Relaxed structures: I41md TaAs(103) on I4/mcm Ta2B(101)

4 cells of TaAs(103) on 5 of Ta2B(101), with [33-1] along [1-3-1]; the film is strained by +1.4% and +0.2% in the plane and −0.4% along its normal. The learned potential PET-MAD placed the film on the substrate, for up to three pairs of terminations. DFT then relaxed up to 6 Å on each side of the interface, with the rest of the substrate held and the rest of the film rigid, and the same atoms of each slab alone.

The interface (40 As, 35 B and 110 Ta atoms), relaxed in r2SCAN+rVV10:
185
Lattice="-8.2518 4.5821 0 -7.2364 -9.1642 0 0 0 38.4" pbc="T T F"
Ta -9.855 -5.17 6.962
Ta -5.107 -5.17 6.962
Ta -8.611 -0.588 6.962
Ta -3.863 -0.588 6.962
Ta -7.367 3.994 6.962
B -13.537 -3.029 7.412
B -8.789 -3.029 7.412
B -4.041 -3.029 7.412
B -7.544 1.553 7.412
B -2.796 1.553 7.412
Ta -7.534 -7.032 7.454
Ta -11.037 -2.45 7.454
Ta -6.289 -2.45 7.454
Ta -9.793 2.133 7.454
Ta -5.045 2.132 7.454
Ta -12.218 -4.568 8.711
Ta -7.47 -4.568 8.711
Ta -10.973 0.014 8.711
Ta -6.225 0.014 8.711
Ta -1.477 0.014 8.711
B -14.526 -3.817 8.908
B -9.778 -3.817 8.908
B -5.03 -3.817 8.908
B -8.533 0.765 8.908
B -3.785 0.765 8.908
Ta -9.939 -6.294 9.377
Ta -5.191 -6.294 9.377
Ta -8.695 -1.712 9.377
Ta -3.947 -1.712 9.377
Ta -7.45 2.87 9.377
Ta -7.599 -7.063 10.562
Ta -11.103 -2.481 10.562
Ta -6.355 -2.481 10.562
Ta -9.859 2.101 10.562
Ta -5.111 2.101 10.562
B -11.238 -4.945 11.007
B -6.49 -4.945 11.007
B -9.994 -0.363 11.007
B -5.246 -0.363 11.007
B -0.498 -0.363 11.007
Ta -13.55 -4.277 11.183
Ta -8.802 -4.277 11.183
Ta -4.054 -4.277 11.183
Ta -7.558 0.305 11.183
Ta -2.81 0.305 11.183
Ta -10.004 -6.438 12.438
Ta -5.256 -6.438 12.438
Ta -8.759 -1.856 12.438
Ta -4.011 -1.856 12.438
Ta -7.515 2.726 12.438
B -12.378 -5.834 12.747
B -7.63 -5.834 12.747
B -11.134 -1.252 12.747
B -6.386 -1.252 12.747
B -1.638 -1.252 12.747
Ta -7.669 -8.284 13.056
Ta -11.173 -3.701 13.056
Ta -6.425 -3.701 13.056
Ta -9.929 0.881 13.056
Ta -5.181 0.881 13.056
Ta -13.573 -4.304 14.289
Ta -8.829 -4.3 14.306
Ta -4.085 -4.315 14.319
Ta -7.585 0.267 14.31
Ta -2.848 0.273 14.297
B -8.829 -6.718 14.513
B -12.331 -2.143 14.545
B -2.84 -2.148 14.531
B -6.335 2.427 14.532
B -7.591 -2.157 14.564
Ta -11.226 -6.19 14.926
Ta -6.467 -6.163 14.931
Ta -9.968 -1.602 14.932
Ta -5.246 -1.609 14.936
Ta -8.736 2.984 14.908
Ta -7.792 -8.301 16.047
Ta -11.326 -3.725 16.123
Ta -5.329 0.832 16.137
Ta -10.031 0.859 16.113
Ta -6.561 -3.731 16.182
B -13.761 -3.204 16.546
B -3.004 1.352 16.534
B -9.019 -3.226 16.584
B -4.28 -3.21 16.59
B -7.706 1.39 16.575
Ta -8.886 -5.668 16.737
Ta -2.937 -1.075 16.724
Ta -6.39 3.545 16.712
Ta -12.401 -1.078 16.811
Ta -7.632 -1.051 16.813
B -10.03 -4.073 17.938
B -14.783 -3.976 17.919
B -8.668 0.649 17.983
Ta -11.241 -6.295 18.096
Ta -6.544 -6.247 18.113
B -5.171 -3.996 18.05
Ta -8.734 2.992 18.116
Ta -10.02 -1.667 18.168
B -4.151 0.489 18.152
Ta -5.286 -1.68 18.273
Ta -2.869 -3.405 18.464
Ta -1.768 0.958 18.467
Ta -7.846 -3.507 18.627
Ta -12.568 -3.638 18.672
Ta -6.453 1.377 18.696
As -2.301 -1.238 20.022
As -10.062 -3.577 20.133
As -9.792 -6.78 20.335
As -10.27 -0.196 20.359
As -7.131 3.586 20.507
Ta -4.23 0.429 20.613
As -6.333 -6.784 20.684
As -6.541 -3.052 20.722
As -6.891 0.058 20.793
Ta -11.818 -5.38 20.869
Ta -4.002 -3.018 20.88
Ta -11.971 -1.972 20.877
Ta -8.101 -8.611 21.382
Ta -8.232 -5.038 21.413
Ta -8.873 1.772 21.373
Ta -8.64 -1.753 21.473
As -4.35 -4.827 22.721
As -4.538 -1.323 22.702
As -4.855 2.007 22.687
As -12.318 -3.7 22.757
As -8.663 -6.867 23.3
Ta -6.066 -6.691 23.298
As -8.938 -3.467 23.347
Ta -6.318 -3.218 23.317
As -1.186 -1.161 23.307
As -9.188 0.015 23.334
Ta -6.59 0.191 23.343
Ta -6.844 3.601 23.278
Ta -10.684 -5.317 23.972
Ta -2.945 -2.996 23.954
Ta -10.935 -1.849 23.968
Ta -3.173 0.452 23.961
As -6.614 -4.997 25.262
As -14.612 -3.851 25.262
As -6.868 -1.56 25.262
As -7.122 1.876 25.262
As -10.976 -7.042 25.876
Ta -8.355 -6.844 25.9
As -11.23 -3.606 25.876
Ta -8.609 -3.407 25.9
As -3.486 -1.314 25.876
As -11.484 -0.169 25.876
Ta -8.862 0.029 25.9
Ta -9.116 3.466 25.9
Ta -12.972 -5.453 26.516
Ta -5.228 -3.162 26.516
Ta -13.226 -2.017 26.516
Ta -5.482 0.274 26.516
As -8.88 -5.158 27.841
As -9.134 -1.722 27.841
As -1.39 0.569 27.841
As -9.388 1.715 27.841
As -5.585 -4.917 28.38
As -13.583 -3.772 28.38
As -5.838 -1.481 28.38
As -6.092 1.956 28.38
Ta -10.65 -7.017 28.508
Ta -10.904 -3.581 28.508
Ta -3.16 -1.289 28.508
Ta -11.158 -0.144 28.508
Ta -7.348 -6.774 29.304
Ta -7.602 -3.338 29.304
Ta -7.856 0.099 29.304
Ta -8.11 3.535 29.304
As -11.38 -5.342 30.505
As -3.636 -3.051 30.505
As -11.634 -1.906 30.505
As -3.889 0.385 30.505
Ta -5.335 -4.904 30.818
Ta -13.333 -3.759 30.818
Ta -5.588 -1.468 30.818
Ta -5.842 1.969 30.818
Ta -9.488 -6.93 31.095
Ta -9.741 -3.493 31.095
Ta -1.997 -1.202 31.095
Ta -9.995 -0.057 31.095
As -7.484 -8.509 31.471
As -7.738 -5.072 31.471
As -7.992 -1.636 31.471
As -8.245 1.801 31.471

The strained slab of I41md TaAs(103) alone (40 As and 40 Ta atoms), relaxed in r2SCAN+rVV10:
80
Lattice="-8.2518 4.5821 0 -7.2364 -9.1642 0 0 0 25.6" pbc="T T F"
As -9.721 -6.895 7.116
As -9.975 -3.458 7.116
As -2.231 -1.167 7.116
As -10.229 -0.022 7.116
As -6.191 -6.644 7.676
As -6.445 -3.208 7.676
As -6.699 0.229 7.676
As -6.953 3.665 7.676
Ta -11.552 -5.298 7.979
Ta -3.808 -3.007 7.979
Ta -11.806 -1.861 7.979
Ta -4.062 0.43 7.979
Ta -7.956 -8.498 8.384
Ta -8.209 -5.061 8.384
Ta -8.463 -1.624 8.384
Ta -8.717 1.812 8.384
As -4.23 -4.768 9.778
As -12.228 -3.622 9.778
As -4.484 -1.331 9.778
As -4.737 2.105 9.778
As -8.567 -6.81 10.303
Ta -5.977 -6.62 10.316
As -8.821 -3.374 10.303
Ta -6.23 -3.183 10.316
As -1.077 -1.082 10.303
As -9.075 0.063 10.303
Ta -6.484 0.253 10.316
Ta -6.738 3.69 10.316
Ta -10.569 -5.229 10.968
Ta -2.825 -2.938 10.968
Ta -10.823 -1.793 10.968
Ta -3.078 0.498 10.968
As -6.507 -4.934 12.269
As -14.505 -3.788 12.269
As -6.761 -1.497 12.269
As -7.015 1.939 12.269
As -10.869 -6.979 12.883
Ta -8.248 -6.781 12.906
As -11.123 -3.543 12.883
Ta -8.502 -3.344 12.906
As -3.379 -1.251 12.883
As -11.377 -0.106 12.883
Ta -8.756 0.092 12.906
Ta -9.009 3.529 12.906
Ta -12.865 -5.39 13.523
Ta -5.121 -3.099 13.523
Ta -13.119 -1.954 13.523
Ta -5.375 0.337 13.523
As -8.773 -5.095 14.848
As -9.027 -1.659 14.848
As -1.283 0.632 14.848
As -9.281 1.778 14.848
As -5.478 -4.854 15.386
As -13.476 -3.709 15.386
As -5.732 -1.418 15.386
As -5.986 2.019 15.386
Ta -10.544 -6.954 15.514
Ta -10.798 -3.518 15.514
Ta -3.053 -1.226 15.514
Ta -11.051 -0.081 15.514
Ta -7.242 -6.711 16.31
Ta -7.495 -3.275 16.31
Ta -7.749 0.162 16.31
Ta -8.003 3.598 16.31
As -11.273 -5.279 17.511
As -3.529 -2.988 17.511
As -11.527 -1.843 17.511
As -3.783 0.448 17.511
Ta -5.228 -4.841 17.825
Ta -13.226 -3.696 17.825
Ta -5.482 -1.405 17.825
Ta -5.736 2.032 17.825
Ta -9.381 -6.867 18.101
Ta -9.635 -3.43 18.101
Ta -1.891 -1.139 18.101
Ta -9.889 0.006 18.101
As -7.377 -8.446 18.477
As -7.631 -5.009 18.477
As -7.885 -1.573 18.477
As -8.139 1.864 18.477
